Relaxed structures: amorphous Ge12Sb12Se76

A learned potential made each cell by melting and quenching, and DFT then relaxed it at 0 K.

A cell of the glass, with its volume free (Ge12Sb12Se76), relaxed in r2SCAN+rVV10:
100
Lattice="14.4454 0 0 0 14.4454 0 0 0 14.4454" pbc="T T T"
Se 0.844 3.732 0.027
Sb 5.127 5.701 0.331
Se 2.548 2.135 0.353
Se 12.908 7.727 0.386
Se 6.722 11.149 0.422
Se 11.138 1.704 0.472
Se 14.293 13.267 0.482
Ge 7.869 3.157 0.554
Se 3.246 12.166 0.613
Sb 11.969 9.905 1.538
Se 2.761 5.805 1.619
Sb 4.633 10.132 1.603
Se 1.166 11.817 1.742
Se 9.173 1.703 1.843
Se 5.919 3.6 1.814
Se 9.619 8.773 1.809
Se 6.509 7.481 1.96
Se 10.038 12.504 1.968
Se 12.586 4.498 2.15
Ge 8.394 10.773 2.086
Se 13.742 6.571 2.256
Ge 2.378 2.169 2.707
Se 9.161 5.451 3.204
Se 4.127 0.666 3.255
Se 0.336 1.175 3.429
Se 2.734 4.429 3.532
Se 6.726 13.286 3.779
Se 11.141 4.315 3.946
Sb 5.676 6.367 4.115
Se 7.185 10.986 4.163
Se 13.046 12.691 4.304
Se 3.355 7.655 4.486
Se 3.531 11.714 4.526
Se 6.924 2.421 4.61
Se 0.419 9.394 4.552
Sb 10.502 12.366 4.553
Se 10.055 0.424 4.938
Ge 3.171 13.992 5.111
Ge 9.109 6.565 5.287
Se 10.864 8.183 5.477
Se 1.041 0.535 5.578
Se 7.174 7.895 5.61
Se 14.04 6.364 5.764
Ge 2.114 10.383 5.9
Sb 7.66 0.043 5.977
Sb 13.275 10.797 6.087
Se 7.039 3.89 6.366
Se 14.245 4.121 6.469
Se 3.668 3.527 6.664
Se 3.511 8.608 6.656
Se 9.241 4.688 6.824
Se 12.401 7.448 7.103
Se 8.046 12.006 7.072
Se 4.55 14.157 7.063
Sb 11.482 1.6 7.514
Se 0.878 11.564 7.522
Sb 1.848 5.138 7.767
Ge 3.734 1.703 8.136
Se 11.921 13.538 8.194
Se 9.104 1.443 8.622
Se 1.468 1.071 8.684
Se 8.445 8.121 8.75
Se 12.103 4.687 9.033
Se 6.408 9.24 9.094
Se 8.238 12.275 9.371
Se 0.355 7.884 9.453
Ge 10.006 13.845 9.545
Se 6.252 4.101 9.576
Se 12.538 2.491 9.779
Se 11.662 10.132 9.785
Se 3.695 7.104 9.869
Se 5.257 2.021 9.99
Se 10.074 5.398 10.031
Se 1.371 4.092 10.088
Ge 9.771 8.933 10.575
Se 5.028 13.184 10.623
Se 2.731 12.783 10.83
Se 1.791 0.486 10.939
Ge 5.076 5.585 11.046
Sb 1.613 6.388 11.27
Sb 13.293 8.795 11.363
Ge 6.433 8.984 11.461
Se 10.574 6.962 11.744
Se 12.816 13.925 11.739
Se 10.484 14.025 11.9
Se 0.543 10.712 11.957
Se 6.861 6.759 12.15
Se 4.424 10.011 12.246
Se 8.436 10.074 12.181
Se 3.785 4.472 12.618
Se 7.525 2.162 12.824
Sb 10.511 3.207 12.814
Se 12.789 4.686 12.833
Se 5.108 13.877 12.94
Se 13.833 2.565 12.98
Ge 13.404 12.015 13.102
Se 7.31 14.326 13.413
Se 11.461 10.715 13.546
Se 3.794 8.586 13.996
Se 9.103 4.98 14.159

A cell of the glass, with its volume free (Ge12Sb12Se76), relaxed in r2SCAN+rVV10:
100
Lattice="14.5208 0 0 0 14.5208 0 0 0 14.5208" pbc="T T T"
Ge 9.334 10.013 0.143
Se 6.959 10.226 0.216
Se 7.091 6.191 0.437
Se 0.517 7.63 0.523
Se 2.634 11.046 0.469
Se 13.253 11.191 0.486
Se 12.074 5.037 0.64
Se 11.762 0.177 0.657
Se 5.053 7.234 0.687
Sb 5.17 14.014 0.765
Sb 1.367 5.324 1.071
Se 8.48 3.181 1.466
Ge 11.078 6.961 1.622
Se 6.513 4.341 1.916
Se 3.194 12.767 1.956
Ge 7.536 11.354 2.263
Se 9.806 10.549 2.39
Se 3.196 2.453 2.537
Se 13.433 4.501 2.483
Se 7.823 13.727 2.504
Se 0.199 0.601 2.736
Se 12.442 8.376 2.907
Se 2.769 5.819 3.205
Se 9.682 6.008 3.338
Se 2.544 8.164 3.296
Se 5.341 2.033 3.507
Sb 7.472 8.26 3.682
Se 11.605 2.966 3.798
Sb 12.491 0.164 3.927
Se 6.104 10.532 3.94
Se 0.497 11.17 4.141
Se 9.433 13.358 4.221
Se 12.836 11.707 4.277
Sb 1.782 1.558 4.565
Se 4.532 13.809 4.723
Se 9.296 2.409 5.033
Se 0.654 3.903 4.961
Se 5.867 6.701 5.048
Sb 11.069 7.467 5.003
Sb 3.971 8.42 5.484
Se 9.117 9.035 5.573
Se 5.079 2.803 5.718
Ge 13.121 3.059 5.735
Se 3.589 11.907 5.789
Sb 1.333 13.125 6.164
Se 8.478 13.954 6.341
Se 13.081 0.799 6.454
Se 12.461 11.889 6.802
Se 2.309 6.919 6.858
Sb 4.933 0.456 7.052
Se 12.321 4.834 7.054
Se 7.417 11.982 7.07
Se 8.61 5.229 7.226
Se 9.255 2.921 7.25
Se 0.013 11.315 7.606
Se 2.525 0.371 7.957
Se 4.739 4.322 8.338
Se 3.178 10.121 8.303
Se 6.629 7.904 8.396
Ge 6.776 5.549 8.683
Se 10.174 9.449 8.855
Ge 2.394 7.955 8.997
Ge 8.727 11.359 8.987
Se 0.882 4.071 9.084
Se 8.554 0.331 9.213
Ge 13.006 4.066 9.211
Se 10.138 13.198 9.526
Se 0.099 7.901 9.637
Se 12.075 1.968 9.855
Se 3.698 11.439 10.18
Se 5.766 1.481 10.305
Se 11.901 5.878 10.326
Se 1.596 2.31 10.456
Se 9.979 2.848 10.535
Se 1.694 12.569 10.546
Se 7.009 10.992 10.583
Se 3.729 7.101 10.715
Sb 4.81 3.857 10.901
Sb 7.039 8.407 10.923
Se 9.651 8.373 10.87
Se 7.197 5.029 10.962
Se 0.485 10.98 11.792
Se 10.761 4.601 11.922
Se 12.585 13.801 11.882
Se 0.091 7.288 11.967
Ge 5.93 0.626 12.486
Se 1.467 3.117 12.698
Sb 2.337 8.104 12.88
Se 5.1 12.943 12.936
Se 9.829 11.689 13.039
Se 13.723 2.963 13.203
Se 8.201 0.486 13.256
Ge 13.536 0.625 13.591
Se 8.565 2.757 13.662
Ge 11.801 12.665 13.826
Se 3.627 5.891 13.862
Ge 0.713 11.998 13.937
Se 1.206 14.325 13.95
Se 4.631 1.811 14.078
Se 10.26 7.907 14.087

A cell of the glass, with its volume free (Ge12Sb12Se76), relaxed in r2SCAN+rVV10:
100
Lattice="14.5361 0 0 0 14.5361 0 0 0 14.5361" pbc="T T T"
Se 10.149 1.194 0.316
Se 6.964 4.218 0.394
Se 8.733 5.828 0.393
Se 0.281 0.483 0.569
Se 1.557 2.451 0.625
Se 13.286 9.801 0.641
Se 11.729 2.881 0.766
Se 3.978 8.885 0.781
Sb 2.394 11.119 0.793
Se 0.132 4.257 1.178
Se 10.669 12.652 1.299
Se 3.561 5.006 1.598
Se 11.228 10.266 1.569
Se 6.1 11.648 1.608
Ge 6.708 0.757 1.924
Sb 2.292 7.314 2.016
Se 4.424 1.084 2.156
Se 0.485 10.014 2.284
Se 5.758 4.689 2.361
Se 11.85 6.409 2.727
Se 8.152 2.314 3.058
Se 13.316 13.298 3.082
Se 7.078 13.145 3.161
Se 9.475 12.807 3.49
Se 8.472 7.184 3.581
Se 1.069 13.286 3.607
Sb 0.369 4.184 3.798
Se 13.843 6.612 3.942
Se 12.651 2.965 4.214
Se 3.468 8.027 4.221
Se 10.125 5.795 4.322
Se 1.558 0.993 4.406
Se 8.767 9.426 4.469
Se 6.491 9.842 4.453
Se 12.289 9.85 4.542
Sb 4.175 0.751 4.775
Se 12.201 12.227 4.876
Se 3.418 11.918 5.089
Se 7.934 1.261 5.172
Se 4.449 3.311 5.426
Se 2.015 7.298 5.923
Ge 6.526 2.788 6.414
Ge 13.016 2.574 6.521
Se 13.099 9.145 6.638
Se 0.902 9.256 6.712
Se 5.843 9.272 6.704
Se 13.195 0.233 6.834
Se 7.795 4.752 6.824
Se 9.532 11.689 6.813
Se 5.935 6.15 6.983
Ge 4.759 11.351 6.983
Sb 1.807 12.801 6.951
Se 0.578 3.467 7.25
Se 6.327 13.113 7.212
Se 11.957 5.72 7.314
Se 9.555 13.906 7.616
Se 2.931 0.567 7.665
Se 11.322 3.541 7.896
Sb 14.418 5.769 8.175
Ge 5.078 0.055 8.543
Se 6.461 1.973 8.657
Se 3.096 11.276 8.654
Ge 9.48 10.801 9.04
Se 9.097 8.434 9.091
Se 13.028 0.505 9.23
Se 3.391 4.771 9.396
Ge 10.981 13.808 9.527
Se 5.075 8.57 9.602
Sb 5.654 5.925 9.691
Se 11.527 11.548 9.98
Se 1.696 8.271 10.079
Se 7.602 11.508 10.313
Ge 7.196 9.184 10.398
Se 14.009 4.949 10.617
Se 4.899 13.667 10.714
Se 9.45 5.656 10.868
Se 12.929 8.707 10.973
Se 9.495 0.12 11.183
Se 1.691 1.509 11.291
Ge 0.143 7.096 11.345
Se 10.117 3.675 11.912
Ge 3.796 0.788 12.013
Se 12.867 1.564 12.029
Sb 3.09 4.394 12.004
Sb 10.96 7.471 11.983
Se 5.084 2.725 12.383
Se 4.773 6.316 12.529
Sb 2.996 8.566 12.458
Se 7.384 8.37 12.64
Sb 0.098 14.256 12.588
Ge 11.161 0.16 12.896
Se 9.477 9.333 13.002
Se 1.409 10.889 13.035
Se 1.071 7.056 13.505
Se 12.174 12.671 13.451
Sb 5.888 12.76 13.728
Se 12.171 6.273 13.87
Se 3.568 13.95 13.954
Ge 10.54 4.545 14.111
Se 7.339 0.299 14.194

A cell of the glass, with its volume free (Ge12Sb12Se76), relaxed in r2SCAN+rVV10:
100
Lattice="14.5082 0 0 0 14.5082 0 0 0 14.5082" pbc="T T T"
Se 7.905 6.56 0.004
Se 12.753 9.766 0.201
Se 4.427 10.777 0.409
Se 2.3 14.012 0.386
Se 1.53 8.409 0.612
Se 5.94 14.454 0.601
Se 0.549 3.502 0.776
Se 13.867 5.522 0.914
Se 8.611 11.618 1.046
Ge 9.686 13.748 0.985
Sb 4.288 1.886 1.295
Se 7.339 8.454 1.329
Se 6.196 3.741 1.47
Se 11.86 13.538 1.904
Se 1.138 11.759 2.069
Se 8.753 0.926 2.337
Se 10.11 5.879 2.653
Se 4.088 6.221 2.92
Se 12.306 2.602 2.973
Ge 5.987 7.749 3.201
Se 2.29 7.638 3.447
Se 8.687 11.507 3.395
Se 6.999 3.392 3.688
Se 0.111 14.391 3.722
Sb 10.889 0.52 3.813
Se 0.193 10.338 3.775
Se 5.078 9.856 3.891
Se 4.004 13.624 3.913
Ge 11.428 4.501 4.093
Se 10.394 10.089 4.142
Ge 8.411 5.228 4.2
Se 13.517 5.433 4.712
Se 12.097 11.451 5.015
Ge 1.864 13.464 5.009
Se 7.397 7.164 5.073
Se 12.886 7.621 5.229
Sb 0.201 1.934 5.406
Se 1.597 11.127 5.544
Se 6.42 10.31 5.8
Se 9.852 4.312 5.871
Se 1.977 7.474 5.859
Se 4.082 4.18 6.049
Sb 5.594 13.613 5.962
Se 4.133 6.526 6.266
Se 10.621 12.635 6.568
Se 7.288 2.327 6.739
Se 12.506 1.683 6.811
Se 1.814 0.404 6.886
Se 5.061 1.5 6.91
Se 0.939 4.306 7.399
Ge 12.5 7.612 7.609
Se 3.961 12.398 7.636
Se 10.332 8.578 7.681
Se 5.054 10.238 7.659
Sb 12.65 13.758 7.776
Se 4.071 6.592 8.636
Se 14.042 9.169 8.58
Sb 3.141 4.072 8.74
Se 12.126 5.634 8.792
Ge 7.713 2.271 9.083
Se 8.474 11.192 9.093
Sb 10.999 10.464 9.296
Se 9.898 3.085 9.501
Sb 14.025 3.9 9.503
Se 7.122 0.026 9.631
Se 0.028 0.696 9.9
Se 11.236 14.284 9.904
Ge 9.09 13.273 9.984
Se 6.094 3.502 10.306
Se 1.022 13.043 10.264
Se 8.471 6.651 10.409
Se 14.13 8.399 10.844
Se 3.961 0.306 10.968
Se 1.458 4.687 10.969
Se 1.872 7.872 11.007
Ge 9.528 4.694 11.233
Se 2.944 10.047 11.186
Se 13.682 11.914 11.397
Se 10.782 9.056 11.546
Se 5.037 6.146 11.84
Se 4.749 12.767 11.797
Se 11.634 5.311 12.147
Se 6.738 9.512 12.094
Sb 5.871 1.676 12.221
Se 8.842 12.577 12.249
Ge 7.12 7.178 12.299
Sb 1.121 0.399 12.413
Ge 4.496 9.438 12.926
Se 8.47 3.739 13.126
Se 11.385 10.784 13.079
Se 14.079 2.781 13.241
Se 13.532 13.407 13.22
Se 9.317 0.142 13.3
Se 11.961 1.698 13.508
Se 4.061 3.081 13.497
Se 4.03 7.226 13.672
Se 0.445 6.822 13.768
Ge 4.29 13.02 14.143
Sb 0.61 10.744 14.225
Sb 10.869 3.996 14.267

A cell of the glass, with its volume free (Ge12Sb12Se76), relaxed in r2SCAN+rVV10:
100
Lattice="14.6054 0 0 0 14.6054 0 0 0 14.6054" pbc="T T T"
Sb 4.026 13.363 0.338
Sb 7.72 11.926 0.48
Se 7.922 7.973 0.654
Ge 10.978 14.054 0.833
Se 11.152 9.453 0.966
Se 11.02 5.498 1.064
Se 2.89 9.299 1.06
Se 3.485 3.253 1.575
Ge 6.422 6.398 1.582
Ge 9.979 7.554 1.735
Se 14.327 11.28 2.047
Se 13.085 5.913 2.148
Se 4.732 1.314 2.189
Se 1.188 8.094 2.23
Se 9.275 13.113 2.2
Se 12.382 0.647 2.349
Sb 0.952 2.757 2.326
Se 6.078 11.363 2.413
Se 1.205 0.194 2.512
Se 10.824 2.402 2.475
Se 7.444 4.493 2.562
Se 4.896 7.366 3.118
Sb 12.569 9.705 3.144
Ge 3.14 0.525 3.823
Sb 6.371 13.494 3.918
Se 9.866 7.386 4.113
Se 0.643 11.244 4.187
Se 1.537 8.897 4.35
Se 9.571 1.857 4.388
Sb 5.498 4.413 4.371
Se 8.346 9.14 4.4
Se 11.057 11.466 4.352
Se 13.157 5.822 4.487
Se 3.905 13.113 4.737
Ge 6.32 7.991 4.961
Se 13.66 3.625 5.191
Se 2.595 2.199 5.391
Se 6.542 2.29 5.606
Se 9.999 3.682 5.791
Se 7.505 12.262 5.927
Se 5.249 9.827 5.951
Se 6.655 5.956 6.141
Se 0.13 14.254 6.269
Sb 12.152 13.872 6.384
Se 12.171 11.247 6.474
Ge 4.543 1.922 6.776
Se 12.018 3.296 6.89
Se 8.863 13.994 6.864
Se 1.823 10.423 7.071
Se 13.751 7.732 7.239
Se 10.005 9.656 7.416
Sb 3.67 8.633 7.815
Se 4.643 14.352 7.785
Se 8.49 7.841 8.028
Sb 14.319 1.153 8.335
Se 4.341 3.74 8.283
Se 0.852 5.136 8.422
Ge 0.319 9.361 8.577
Se 2.082 3.144 8.734
Se 12.264 6.94 8.888
Se 12.21 14.411 8.941
Se 8.55 13.738 9.173
Ge 11.363 9.164 9.302
Se 9.255 5.103 9.471
Se 13.179 10.713 9.524
Se 6.735 10.81 9.722
Se 4.529 9.949 9.905
Se 5.092 0.265 10.012
Se 7.35 0.982 9.958
Se 1.567 12.613 9.958
Se 1.501 0.339 10.082
Se 10.143 3.003 10.108
Se 1.842 8.441 10.068
Ge 7.937 8.8 10.102
Ge 0.287 5.104 10.766
Se 13.76 3 11.206
Se 5.941 3.687 11.345
Ge 7.708 5.294 11.292
Se 6.516 7.343 11.318
Se 10.033 9.115 11.274
Se 13.557 6.906 11.6
Se 11.578 3.541 11.895
Se 2.377 4.898 11.903
Se 11.028 0.194 11.981
Ge 1.442 12.175 12.31
Se 10.938 12.487 12.328
Se 0.035 10.391 12.94
Se 3.658 11.445 12.917
Sb 2.176 8.949 13.209
Se 2.979 0.487 13.315
Se 8.788 4.667 13.343
Se 0.873 14.079 13.605
Se 9.814 0.838 13.893
Sb 6.474 3.601 13.899
Se 14.516 7.063 13.855
Se 6.393 13.927 14.045
Se 12.35 12.498 14.247
Sb 1.544 5.028 14.315
Se 5.117 5.821 14.292
Se 14.558 2.988 14.525

A cell of the glass, with its volume free (Ge12Sb12Se76), relaxed in r2SCAN+rVV10:
100
Lattice="14.4457 0 0 0 14.4457 0 0 0 14.4457" pbc="T T T"
Se 1.395 13.595 0.221
Se 11.556 11.126 0.404
Se 4.51 11.615 0.384
Se 0.197 2.75 0.503
Se 9.236 6.196 0.925
Se 8.924 0.377 0.967
Se 13.563 10.058 1.003
Sb 7.45 2.922 1.25
Se 9.824 9.845 1.433
Ge 7.843 12.673 1.52
Se 5.756 5.175 1.605
Sb 11.388 7.494 1.767
Se 1.709 5.855 2.122
Se 5.523 12.923 2.08
Se 12.595 5.109 2.239
Se 6.581 8.791 2.284
Ge 1.457 3.475 2.464
Ge 7.532 6.575 2.519
Se 3.439 2.336 2.717
Se 4.404 8.115 2.668
Sb 14.356 11.808 2.849
Se 12.083 14.086 2.912
Se 2.315 10.818 3.028
Ge 9.951 0.597 3.169
Se 14.205 6.559 3.245
Se 9.035 11.827 3.395
Se 6.609 2.088 3.589
Se 10.348 2.881 3.792
Sb 5.299 4.302 4.067
Se 10.738 7.996 4.226
Se 0.156 3.224 4.417
Se 8.466 13.878 4.604
Se 7.524 5.839 4.725
Se 13.706 10.438 5.039
Se 4.36 7.867 5.116
Sb 12.882 0.614 5.239
Ge 1.593 10.091 5.158
Se 0.727 13.855 5.204
Sb 2.031 1.695 5.463
Sb 11.831 6.026 5.526
Se 2.061 7.75 5.518
Se 4.526 12.262 5.726
Se 9.305 2.872 5.909
Sb 6.453 10.359 5.939
Se 5.226 1.029 6.527
Se 11.788 13.163 6.712
Se 3.131 4.364 6.795
Se 13.487 7.467 6.925
Se 2.821 11.194 6.937
Se 9.102 9.029 7.063
Se 5.284 3.196 7.316
Se 8.475 11.35 7.265
Se 11.037 2.646 7.463
Se 10.148 6.064 7.544
Se 0.648 1.845 7.769
Se 8.337 0.021 7.932
Ge 10.687 0.326 8.025
Se 5.396 9.338 8.121
Se 1.434 4.017 8.326
Se 4.982 13.988 8.474
Ge 7.531 8.521 8.774
Sb 12.165 6.695 9.061
Se 7.31 6.191 9.227
Se 1.094 9.171 9.263
Sb 14.164 11.441 9.477
Se 1.779 13.051 9.604
Se 11.543 9.176 9.747
Se 11.632 14.24 10.122
Ge 7.997 0.693 10.177
Se 5.592 0.737 10.373
Se 3.655 6.001 10.609
Se 2.983 9.414 10.63
Se 4.203 3.691 10.685
Se 8.922 2.748 10.778
Se 8.189 9.443 10.886
Se 0.801 0.267 10.955
Ge 5.909 6.666 11.074
Se 12.832 3.274 11.201
Se 8.985 13.544 11.706
Se 10.41 6.302 11.762
Se 6.065 8.947 11.817
Se 14.137 7.211 11.862
Sb 11.022 1.573 12.006
Se 14.116 11.155 12.081
Sb 11.877 8.48 12.215
Se 6.9 12.909 12.701
Ge 11.887 4.753 12.813
Ge 14.359 13.425 12.771
Ge 5.063 3.825 12.905
Se 6.826 5.372 12.859
Se 2.32 9.111 12.973
Se 1.767 3.111 13.27
Se 3.406 13.14 13.479
Se 12.411 14.336 13.699
Se 3.839 7.692 13.832
Se 13.596 6.05 13.903
Se 5.755 1.844 13.961
Se 8.11 11.308 14.047
Se 3.169 4.849 14.112
Se 10.627 3.279 14.169
